Relaxed point defects in Sc3FeO6 (R-3)

Each is one defect in a periodic cell, named by the atoms that it adds and removes. Nearby atoms may have rearranged, and its site needn't be the most stable one. Unless it was free, the lattice is the bulk crystal's, which may come from another functional.

One O vacancy (Fe8O47Sc24, net moment 0.3 μB), relaxed in r2SCAN:
79
Lattice="0 0 -10.2672 -8.8102 5.0866 -3.4224 0 10.1731 3.4224" pbc="T T T"
O -7.875 6.332 -12.487
Fe -8.808 10.18 -11.962
Sc -6.653 4.738 -11.595
O -8.097 8.547 -10.951
O -1.055 3.63 -9.582
O -7.056 4.899 -9.59
O -5.429 11.276 -9.574
O -3.816 6.196 -9.01
O -5.942 7.835 -9.009
Sc -8.01 8.126 -8.957
O -3.478 8.826 -9.006
O -8.216 13.806 -8.988
Sc -3.05 4.251 -8.941
Sc -7.445 11.883 -8.939
Fe -4.399 12.707 -8.525
Sc -0.808 2.041 -8.154
Sc -5.762 5.901 -8.199
Sc -2.239 7.292 -8.168
O -2.879 2.329 -8.091
O -4.989 3.967 -8.105
Sc -5.228 9.66 -8.149
O -7.279 9.943 -8.094
O -1.764 5.267 -7.534
O -7.757 6.507 -7.529
O -3.684 11.066 -7.53
O -6.176 12.893 -7.517
Fe -4.398 2.541 -6.822
Fe -8.805 10.155 -6.839
O -5.382 6.218 -6.189
O -2.624 7.462 -6.167
O -5.141 9.232 -6.151
O -0.728 1.605 -6.143
Sc -7.264 6.828 -5.584
O -1.526 10.412 -5.625
O -7.87 11.361 -5.554
O -3.451 3.759 -5.542
Sc -2.155 5.411 -5.523
O -8.276 8.643 -5.497
Sc -3.603 10.683 -5.532
Sc -6.572 13.025 -5.526
Fe -4.347 7.659 -5.125
Fe -8.803 15.251 -5.14
Sc -1.326 8.469 -4.752
Sc -2.207 2.205 -4.697
O -0.944 3.859 -4.68
Sc -5.193 4.589 -4.736
O -7.325 4.978 -4.745
O -0.585 6.513 -4.678
Sc -6.647 9.85 -4.716
O -5.356 11.486 -4.662
O -3.677 6.032 -4.114
O -6.091 7.827 -4.1
O -3.34 9.081 -4.121
O -8.085 13.641 -4.113
O -5.13 4.17 -2.752
O -1.027 8.747 -2.741
O -7.065 9.988 -2.727
O -2.433 2.29 -2.629
O -1.551 5.323 -2.153
Sc -3.637 5.617 -2.112
Sc -6.581 7.965 -2.11
Sc -3.04 9.353 -2.113
O -3.82 11.299 -2.123
O -5.949 12.958 -2.143
Sc -8.014 13.235 -2.113
Sc -1.408 3.505 -1.302
O -5.379 6.412 -1.261
Sc -0.806 7.148 -1.315
O -2.883 7.432 -1.271
O -4.993 9.07 -1.269
Sc -5.774 11.013 -1.3
O -3.388 4.009 -0.69
O -1.761 10.325 -0.682
O -7.774 11.621 -0.684
Fe -0.001 0.051 -0.031
Fe -4.424 7.629 -0.018
O -0.727 6.734 0.697
Sc -2.24 10.407 1.304
O -0.956 9.036 2.125
